Relaxed crystal structures

Mg2InSbTe2 (P3m1), relaxed in r2SCAN:
{"group": "P3m1", "cell": {"a": 4.599, "c": 11.289}, "sites": [["In", "1a", 0, 0, 0], ["Te", "1a", 0, 0, 0.2567], ["Mg", "1b", "1/3", "2/3", 0.338], ["Te", "1b", "1/3", "2/3", 0.5846], ["Mg", "1c", "2/3", "1/3", 0.6679], ["Sb", "1c", "2/3", "1/3", 0.9184]]}

Mg4AlSbTe4 (R3m), relaxed in r2SCAN:
{"group": "R3m", "cell": {"a": 4.508, "c": 56.021}, "sites": [["Al", "3a", 0, 0, 0], ["Te", "3a", 0, 0, 0.0485], ["Mg", "3a", 0, 0, 0.2011], ["Te", "3a", 0, 0, 0.2506], ["Mg", "3a", 0, 0, 0.3994], ["Te", "3a", 0, 0, 0.449], ["Mg", "3a", 0, 0, 0.602], ["Sb", "3a", 0, 0, 0.6526], ["Mg", "3a", 0, 0, 0.8003], ["Te", "3a", 0, 0, 0.8498]]}

Mg4AlSbTe4 (P3m1), relaxed in r2SCAN:
{"group": "P3m1", "cell": {"a": 4.506, "c": 18.675}, "sites": [["Al", "1a", 0, 0, 0], ["Te", "1a", 0, 0, 0.1457], ["Mg", "1b", "1/3", "2/3", 0.1979], ["Te", "1b", "1/3", "2/3", 0.3467], ["Mg", "1c", "2/3", "1/3", 0.4003], ["Te", "1c", "2/3", "1/3", 0.5491], ["Mg", "1a", 0, 0, 0.6026], ["Te", "1a", 0, 0, 0.7513], ["Mg", "1b", "1/3", "2/3", 0.8055], ["Sb", "1b", "1/3", "2/3", 0.9577]]}

BiMg4AlTe4 (R3m), relaxed in r2SCAN:
{"group": "R3m", "cell": {"a": 4.545, "c": 56.166}, "sites": [["Al", "3a", 0, 0, 0], ["Te", "3a", 0, 0, 0.0484], ["Mg", "3a", 0, 0, 0.1992], ["Te", "3a", 0, 0, 0.2488], ["Mg", "3a", 0, 0, 0.3987], ["Te", "3a", 0, 0, 0.4483], ["Mg", "3a", 0, 0, 0.5995], ["Bi", "3a", 0, 0, 0.6511], ["Mg", "3a", 0, 0, 0.799], ["Te", "3a", 0, 0, 0.8486]]}

Be2GaAsTe2 (P3m1), relaxed in r2SCAN:
{"group": "P3m1", "cell": {"a": 4.007, "c": 9.799}, "sites": [["Ga", "1a", 0, 0, 0], ["Te", "1a", 0, 0, 0.2752], ["Be", "1b", "1/3", "2/3", 0.3584], ["Te", "1b", "1/3", "2/3", 0.6067], ["Be", "1c", "2/3", "1/3", 0.692], ["As", "1c", "2/3", "1/3", 0.9208]]}

Be3GaAsTe3 (R3m), relaxed in r2SCAN:
{"group": "R3m", "cell": {"a": 4.005, "c": 39.217}, "sites": [["Ga", "3a", 0, 0, 0], ["Te", "3a", 0, 0, 0.069], ["Be", "3a", 0, 0, 0.2563], ["As", "3a", 0, 0, 0.3136], ["Be", "3a", 0, 0, 0.5063], ["Te", "3a", 0, 0, 0.5684], ["Be", "3a", 0, 0, 0.7564], ["Te", "3a", 0, 0, 0.8186]]}

BeGaAsTe (R3m), relaxed in r2SCAN:
{"group": "R3m", "cell": {"a": 4.006, "c": 39.243}, "sites": [["Ga", "3a", 0, 0, 0], ["As", "3a", 0, 0, 0.0636], ["Be", "3a", 0, 0, 0.2562], ["As", "3a", 0, 0, 0.3131], ["Be", "3a", 0, 0, 0.5063], ["Te", "3a", 0, 0, 0.568], ["Ga", "3a", 0, 0, 0.7501], ["Te", "3a", 0, 0, 0.8186]]}
